Relaxed point defects in Ca3AgNi8 (R-3m)

Each is one defect in a periodic cell, named by the atoms that it adds and removes. Nearby atoms may have rearranged, and its site needn't be the most stable one. Unless it was free, the lattice is the bulk crystal's, which may come from another functional.

One interstitial H atom (AgCa3HNi8, net moment 2.6 μB), relaxed in r2SCAN with the lattice free:
13
Lattice="2.5068 4.3419 0 2.5068 -4.3419 0 0 11.5785 -8.3757" pbc="T T T"
Ca 2.497 7.229 -8.34
Ni 1.261 9.41 -6.456
Ni 3.732 9.41 -6.456
Ni 2.497 11.551 -6.456
H 2.497 4.335 -5.654
Ca 2.497 7.229 -4.978
Ag 2.497 1.44 -4.163
Ca 2.497 4.335 -3.3
Ni 2.497 -0.019 -1.904
Ni 1.233 2.169 -1.904
Ni 3.76 2.169 -1.904
Ni 2.497 -1.455 -0.01
Ni 2.497 1.44 -0.012
